Relaxed structures from a DFT study of the bcc Mo(110) / about 4 Å of melt-quenched Mo2O5 / bcc Mo(110) junction

They can include metastable forms and reference structures, such as a clean host or a free molecule. Learned potentials proposed many of the starting structures, and made any amorphous part.

One of the parted halves (Mo66O11), relaxed in r2SCAN with the first 24 atoms held:
77
Lattice="8.9118 0 0 -4.4559 9.4524 0 0 0 37" pbc="T T F"
Mo 2.228 0 6.5
Mo 6.684 0 6.5
Mo 0 1.575 6.5
Mo 4.456 1.575 6.5
Mo 2.228 3.151 6.5
Mo 6.684 3.151 6.5
Mo 0 4.726 6.5
Mo 4.456 4.726 6.5
Mo -2.228 6.302 6.5
Mo 2.228 6.302 6.5
Mo 0 7.877 6.5
Mo 4.456 7.877 6.5
Mo 0 0 8.728
Mo 4.456 0 8.728
Mo 2.228 1.575 8.728
Mo 6.684 1.575 8.728
Mo 0 3.151 8.728
Mo 4.456 3.151 8.728
Mo -2.228 4.726 8.728
Mo 2.228 4.726 8.728
Mo 0 6.302 8.728
Mo 4.456 6.302 8.728
Mo -2.228 7.877 8.728
Mo 2.228 7.877 8.728
Mo 2.241 0.008 10.948
Mo 6.674 0.001 10.948
Mo -0.007 1.574 10.943
Mo 2.226 3.165 10.942
Mo -2.22 6.29 10.944
Mo 4.467 1.583 10.963
Mo 6.686 3.15 10.957
Mo 0.009 4.728 10.963
Mo 4.448 4.728 10.955
Mo 2.224 6.312 10.969
Mo 0 7.868 10.97
Mo 4.455 7.862 10.962
Mo 2.237 1.567 13.121
Mo 4.429 9.441 13.129
Mo 4.517 0.001 13.217
Mo 6.7 1.574 13.21
Mo 4.476 3.127 13.193
Mo -0.008 3.165 13.19
Mo 2.26 4.739 13.196
Mo 6.681 4.726 13.165
Mo 4.452 6.289 13.2
Mo -2.228 7.855 13.171
Mo 2.229 7.869 13.225
Mo 0.026 6.302 13.264
Mo -2.209 9.451 15.145
Mo 2.261 3.101 15.338
Mo 0.036 4.65 15.322
Mo 0.069 1.534 15.372
Mo 4.449 4.763 15.373
Mo 4.462 7.853 15.403
Mo 6.736 0.096 15.482
Mo 4.422 1.579 15.518
Mo 6.645 3.22 15.484
Mo -2.208 6.342 15.478
Mo 0.03 7.88 15.467
Mo 2.249 6.394 15.77
O -3.736 9.385 16.638
O 1.59 8.131 16.677
O -0.899 9.377 16.691
O 6.167 1.604 16.797
O 1.044 2.374 17.063
O 3.461 2.722 17.194
O -0.865 6.863 17.16
Mo -2.493 8.013 17.437
Mo 2.045 4.19 17.534
Mo -0.837 2.793 17.576
Mo -1.57 5.032 17.656
Mo 4.353 6.071 17.803
Mo 4.985 3.772 17.875
O 2.446 6.126 17.851
O 0.292 4.31 18.473
O 6.658 3.511 18.886
O -3.37 7.233 18.864

One of the parted halves (Mo62O9), relaxed in r2SCAN with the first 24 atoms held:
71
Lattice="8.9118 0 0 -4.4559 9.4524 0 0 0 37" pbc="T T F"
Mo 2.391 1.294 27.679
Mo 6.847 1.294 27.679
Mo 0.163 2.869 27.679
Mo 4.619 2.869 27.679
Mo -2.064 4.445 27.679
Mo 2.391 4.445 27.679
Mo 0.163 6.02 27.679
Mo 4.619 6.02 27.679
Mo -2.064 7.595 27.679
Mo 2.391 7.595 27.679
Mo -4.292 9.171 27.679
Mo 0.163 9.171 27.679
Mo 0.163 1.294 29.907
Mo 4.619 1.294 29.907
Mo 2.391 2.869 29.907
Mo 6.847 2.869 29.907
Mo 0.163 4.445 29.907
Mo 4.619 4.445 29.907
Mo -2.064 6.02 29.907
Mo 2.391 6.02 29.907
Mo 0.163 7.595 29.907
Mo 4.619 7.595 29.907
Mo -2.064 9.171 29.907
Mo 2.391 9.171 29.907
O 3.364 8.995 17.62
O 0.327 8.106 18.684
Mo 1.799 9.122 18.665
Mo 4.661 8.919 19.015
O 1.613 0.771 19.333
O 6.18 1.392 19.64
O -2.837 7.615 19.677
O -0.443 2.853 19.797
O -0.511 5.949 19.779
O 4.047 2.96 19.852
O 1.843 4.531 19.859
Mo 0.291 7.61 20.716
Mo 0.3 1.313 20.935
Mo -1.921 9.231 20.917
Mo 4.619 1.332 20.999
Mo 6.926 2.863 21.044
Mo 2.442 2.958 21.028
Mo 0.12 4.446 20.957
Mo 2.456 6.032 21.049
Mo -2.082 6.056 21.001
Mo 2.475 9.247 20.998
Mo 4.784 4.401 21.067
Mo 4.579 7.521 21.136
Mo 2.403 1.264 23.2
Mo 6.901 1.326 23.22
Mo 0.187 2.871 23.242
Mo 4.631 2.854 23.201
Mo -2.031 4.449 23.242
Mo 2.397 4.446 23.18
Mo 0.172 6.03 23.212
Mo -2.02 7.578 23.157
Mo 2.378 7.594 23.232
Mo -4.253 9.158 23.214
Mo 0.203 9.159 23.181
Mo 4.631 5.984 23.279
Mo 4.628 1.289 25.444
Mo 0.181 4.452 25.446
Mo 0.15 7.6 25.436
Mo 4.629 7.604 25.448
Mo -2.058 9.176 25.441
Mo 0.165 1.306 25.455
Mo 2.403 2.867 25.457
Mo 6.837 2.874 25.455
Mo 4.606 4.455 25.456
Mo -2.057 6.029 25.457
Mo 2.38 6.029 25.477
Mo 2.397 9.171 25.453

One of the parted halves (Mo62O9, net moment 0.8 μB), relaxed in r2SCAN with the first 24 atoms held:
71
Lattice="8.9118 0 0 -4.4559 9.4524 0 0 0 37" pbc="T T F"
Mo 2.391 1.294 27.679
Mo 6.847 1.294 27.679
Mo 0.163 2.869 27.679
Mo 4.619 2.869 27.679
Mo -2.064 4.445 27.679
Mo 2.391 4.445 27.679
Mo 0.163 6.02 27.679
Mo 4.619 6.02 27.679
Mo -2.064 7.595 27.679
Mo 2.391 7.595 27.679
Mo -4.292 9.171 27.679
Mo 0.163 9.171 27.679
Mo 0.163 1.294 29.907
Mo 4.619 1.294 29.907
Mo 2.391 2.869 29.907
Mo 6.847 2.869 29.907
Mo 0.163 4.445 29.907
Mo 4.619 4.445 29.907
Mo -2.064 6.02 29.907
Mo 2.391 6.02 29.907
Mo 0.163 7.595 29.907
Mo 4.619 7.595 29.907
Mo -2.064 9.171 29.907
Mo 2.391 9.171 29.907
O 3.4 9.023 17.604
O 0.436 8.013 18.643
Mo 1.81 9.151 18.604
Mo 4.676 8.937 19.017
O 1.63 0.788 19.354
O 6.19 1.373 19.665
O -2.818 7.629 19.681
O -0.446 2.855 19.804
O -0.519 5.946 19.779
O 4.054 2.95 19.851
O 1.847 4.533 19.863
Mo 0.285 7.616 20.69
Mo 0.295 1.31 20.938
Mo -1.912 9.218 20.927
Mo 4.622 1.322 21.001
Mo 2.446 2.947 21.024
Mo 0.122 4.448 20.96
Mo -2.088 6.056 21.003
Mo 2.476 9.23 21
Mo 6.926 2.868 21.053
Mo 4.782 4.398 21.064
Mo 2.453 6.033 21.051
Mo 4.578 7.534 21.128
Mo 2.402 1.266 23.202
Mo 6.898 1.323 23.214
Mo 0.188 2.872 23.243
Mo 4.631 2.855 23.204
Mo -2.031 4.447 23.243
Mo 2.396 4.445 23.181
Mo 0.174 6.033 23.207
Mo -2.02 7.577 23.161
Mo 2.376 7.595 23.232
Mo -4.255 9.157 23.212
Mo 0.203 9.16 23.184
Mo 4.63 5.986 23.277
Mo 4.629 1.288 25.444
Mo 0.18 4.451 25.446
Mo 0.15 7.6 25.436
Mo 4.628 7.602 25.449
Mo -2.059 9.175 25.441
Mo 0.164 1.306 25.454
Mo 2.404 2.866 25.457
Mo 6.837 2.874 25.455
Mo 4.606 4.454 25.454
Mo -2.056 6.029 25.457
Mo 2.379 6.029 25.477
Mo 2.399 9.171 25.452
